Relaxed structures: P63/mmc Hf(0001) on Pna21 CdP2(100)

10 cells of Hf(0001) on 3 of CdP2(100), with [1-100] along [010]; the film is strained by −2.0% and −2.5% in the plane and +0.9% along its normal. The learned potential PET-MAD placed the film on the substrate, for up to three pairs of terminations. DFT then relaxed up to 6 Å on each side of the interface, with the rest of the substrate held and the rest of the film rigid, and the same atoms of each slab alone.

The interface (Cd24Hf50P48), relaxed in r2SCAN+rVV10:
122
Lattice="0 5.4024 0 -15.5102 0 0 0 0 43.2" pbc="T T F"
P -10.988 2.498 6.701
P -5.818 2.498 6.701
P -0.648 2.498 6.701
Cd -12.715 0.645 6.986
Cd -7.545 0.645 6.986
Cd -2.375 0.645 6.986
P -12.099 3.843 7.993
P -6.929 3.843 7.993
P -1.759 3.843 7.993
P -14.8 1.497 8.145
P -9.63 1.497 8.145
P -4.46 1.497 8.145
P -13.722 3.017 9.251
P -8.552 3.017 9.251
P -3.382 3.017 9.251
Cd -15.496 4.845 9.592
Cd -10.326 4.845 9.592
Cd -5.156 4.845 9.592
Cd -12.922 2.16 11.485
Cd -7.752 2.16 11.485
Cd -2.582 2.16 11.485
P -11.135 0.318 11.82
P -5.965 0.318 11.82
P -0.795 0.318 11.82
P -12.153 4.176 12.943
P -6.983 4.176 12.943
P -1.813 4.176 12.943
P -14.738 1.226 13.068
P -9.568 1.226 13.068
P -4.398 1.226 13.068
P -13.72 5.085 14.191
P -8.55 5.085 14.191
P -3.38 5.085 14.191
Cd -15.507 3.242 14.526
Cd -10.337 3.242 14.526
Cd -5.167 3.242 14.526
Cd -12.922 0.541 16.444
Cd -7.752 0.541 16.444
Cd -2.582 0.541 16.444
P -11.135 2.384 16.779
P -5.965 2.384 16.779
P -0.795 2.384 16.779
P -12.153 3.927 17.903
P -6.983 3.927 17.903
P -1.813 3.927 17.903
P -14.738 1.475 18.027
P -9.568 1.475 18.027
P -4.398 1.475 18.027
P -13.72 3.019 19.151
P -8.55 3.019 19.151
P -3.38 3.019 19.151
Cd -15.507 4.861 19.486
Cd -10.337 4.861 19.486
Cd -5.167 4.861 19.486
Cd -7.612 2.114 21.339
Cd -12.701 2.16 21.402
Cd -2.804 2.244 21.474
P -0.99 0.398 21.565
P -11.087 0.148 21.789
P -5.829 0.287 21.846
P -14.754 1.107 22.685
P -9.396 1.046 22.844
P -1.891 4.3 22.812
P -6.939 4.132 22.893
P -12.235 4.155 23.024
P -4.395 1.271 23.269
Cd -15.444 3.139 24.008
Cd -10.319 2.928 24.149
Cd -4.812 3.635 24.158
P -8.427 5.066 24.292
P -2.677 0.28 24.392
P -14.76 0.328 24.73
Hf -12.525 4.442 25.702
Hf -4.69 1.407 26.163
Hf -7.918 1.497 26.296
Hf -1.467 1.456 26.307
Hf -13.894 1.821 26.541
Hf -3.153 4.119 26.525
Hf -6.384 4.282 26.485
Hf -9.469 4.234 26.566
Hf -0.096 4.203 26.641
Hf -10.962 1.546 26.66
Hf -6.243 2.371 28.767
Hf -13.949 5.186 28.849
Hf -3.194 2.333 28.852
Hf -4.748 5.116 28.903
Hf -7.846 5.154 28.947
Hf -0.114 2.349 28.981
Hf -9.311 2.404 28.975
Hf -12.487 2.533 29.012
Hf -10.969 5.12 28.987
Hf -1.663 5.116 29.004
Hf -14.038 1.508 31.509
Hf -10.936 1.508 31.509
Hf -7.834 1.508 31.509
Hf -4.732 1.508 31.509
Hf -1.63 1.508 31.509
Hf -12.487 4.209 31.509
Hf -9.385 4.209 31.509
Hf -6.283 4.209 31.509
Hf -3.181 4.209 31.509
Hf -0.079 4.209 31.509
Hf -12.488 2.416 34.086
Hf -9.386 2.416 34.086
Hf -6.284 2.416 34.086
Hf -3.182 2.416 34.086
Hf -0.08 2.416 34.086
Hf -14.039 5.118 34.086
Hf -10.937 5.118 34.086
Hf -7.835 5.118 34.086
Hf -4.733 5.118 34.086
Hf -1.631 5.118 34.086
Hf -14.043 1.509 36.539
Hf -10.941 1.509 36.539
Hf -7.839 1.509 36.539
Hf -4.737 1.509 36.539
Hf -1.635 1.509 36.539
Hf -12.492 4.21 36.539
Hf -9.39 4.21 36.539
Hf -6.288 4.21 36.539
Hf -3.186 4.21 36.539
Hf -0.084 4.21 36.539

The strained slab of P63/mmc Hf(0001) alone (Hf50), relaxed in r2SCAN+rVV10:
50
Lattice="0 5.4024 0 -15.5102 0 0 0 0 24" pbc="T T F"
Hf -13.881 1.412 7
Hf -10.778 1.412 7.001
Hf -7.676 1.412 6.999
Hf -4.574 1.411 7.001
Hf -1.472 1.412 7
Hf -15.431 4.112 7
Hf -12.329 4.112 6.999
Hf -9.227 4.112 7
Hf -6.125 4.112 7
Hf -3.024 4.112 6.999
Hf -15.431 2.32 9.394
Hf -12.329 2.321 9.394
Hf -9.226 2.32 9.394
Hf -6.125 2.32 9.394
Hf -3.022 2.32 9.394
Hf -13.879 5.021 9.393
Hf -10.778 5.021 9.393
Hf -7.675 5.022 9.393
Hf -4.573 5.021 9.393
Hf -1.472 5.022 9.393
Hf -13.879 1.401 12.001
Hf -10.777 1.401 12.001
Hf -7.675 1.401 12.001
Hf -4.573 1.401 12.001
Hf -1.471 1.401 12.001
Hf -15.43 4.102 12.001
Hf -12.328 4.102 12.001
Hf -9.226 4.102 12.001
Hf -6.124 4.102 12.001
Hf -3.022 4.102 12.001
Hf -15.431 2.309 14.578
Hf -12.329 2.309 14.578
Hf -9.227 2.309 14.578
Hf -6.125 2.309 14.578
Hf -3.023 2.309 14.578
Hf -13.881 5.01 14.578
Hf -10.778 5.01 14.578
Hf -7.676 5.01 14.578
Hf -4.574 5.01 14.578
Hf -1.472 5.01 14.578
Hf -13.884 1.401 17.031
Hf -10.782 1.401 17.031
Hf -7.68 1.401 17.031
Hf -4.578 1.401 17.031
Hf -1.476 1.401 17.031
Hf -15.435 4.102 17.031
Hf -12.333 4.102 17.031
Hf -9.231 4.102 17.031
Hf -6.129 4.102 17.031
Hf -3.027 4.102 17.031
